Relaxed structures from a DFT study of an adlayer of SiH3 on Ru(10-11)

They can include metastable forms and reference structures, such as a clean host or a free molecule. Learned potentials proposed many of the starting structures, and made any amorphous part.

A slab (H18Ru56Si6), relaxed in rev-vdW-DF2 with the first 28 atoms held:
80
Lattice="9.7555 0 0 -4.8777 9.4871 0 0 0 22.5" pbc="T T F"
Ru 3.493 0 6
Ru 8.371 1.355 6
Ru 3.493 2.711 6
Ru -1.385 4.066 6
Ru 3.493 5.421 6
Ru -1.385 6.777 6
Ru 3.493 8.132 6
Ru 0.866 0 6.343
Ru 5.743 1.355 6.343
Ru 0.866 2.711 6.343
Ru 5.744 4.066 6.343
Ru 0.866 5.421 6.343
Ru 5.744 6.777 6.343
Ru 0.866 8.132 6.343
Ru 7.241 0 8.058
Ru 2.363 1.355 8.058
Ru 7.241 2.711 8.058
Ru 2.363 4.066 8.058
Ru -2.515 5.421 8.058
Ru 2.363 6.777 8.058
Ru -2.515 8.132 8.058
Ru 4.614 0 8.401
Ru -0.264 1.355 8.401
Ru 4.614 2.711 8.401
Ru -0.264 4.066 8.401
Ru 4.614 5.421 8.401
Ru -0.264 6.777 8.401
Ru 4.614 8.132 8.401
Ru 1.221 0.001 10.119
Ru 6.091 1.365 10.13
Ru 1.232 2.726 10.077
Ru 6.081 4.051 10.146
Ru 1.194 5.414 10.127
Ru 1.207 8.118 10.133
Ru 6.084 6.802 10.16
Ru -1.404 2.729 10.432
Ru 3.503 1.389 10.543
Ru 3.505 4.055 10.534
Ru -1.404 5.439 10.512
Ru 3.495 6.795 10.517
Ru -1.391 8.142 10.487
Ru 3.477 9.456 10.494
Ru 0.132 1.395 12.048
Ru 0.148 9.473 12.147
Ru 0.101 4.082 12.169
Ru 5.027 5.422 12.21
Ru 0.133 6.778 12.218
Ru 5 2.68 12.33
Ru 5.017 8.167 12.306
Ru 7.371 1.38 12.449
Ru 2.378 5.385 12.444
Ru 2.417 0.005 12.53
Ru 2.326 2.754 12.491
Ru 7.293 4.027 12.466
Ru -2.472 6.818 12.473
Ru 2.37 8.163 12.489
H -0.967 9.249 13.481
Si 3.708 6.714 13.852
H 0.104 6.939 13.938
H 5.102 8.214 13.993
Si 0.598 0.466 14.051
Si 5.774 1.041 14.084
H 7.559 1.33 14.136
H 1.95 2.927 14.136
H 7.176 3.802 14.147
H 2.477 5.385 14.101
H 2.199 8.156 14.138
H 2.251 0.055 14.241
Si 6.358 5.377 14.163
H -2.58 6.925 14.19
Si 0.047 5.245 14.257
Si 3.742 2.869 14.409
H -1.185 5.324 15.131
H 3.923 4.026 15.344
H 3.906 6.771 15.335
H 3.607 1.71 15.37
H 1.063 5.148 15.368
H 0.305 0.555 15.516
H 5.748 0.742 15.546
H 6.094 5.351 15.631
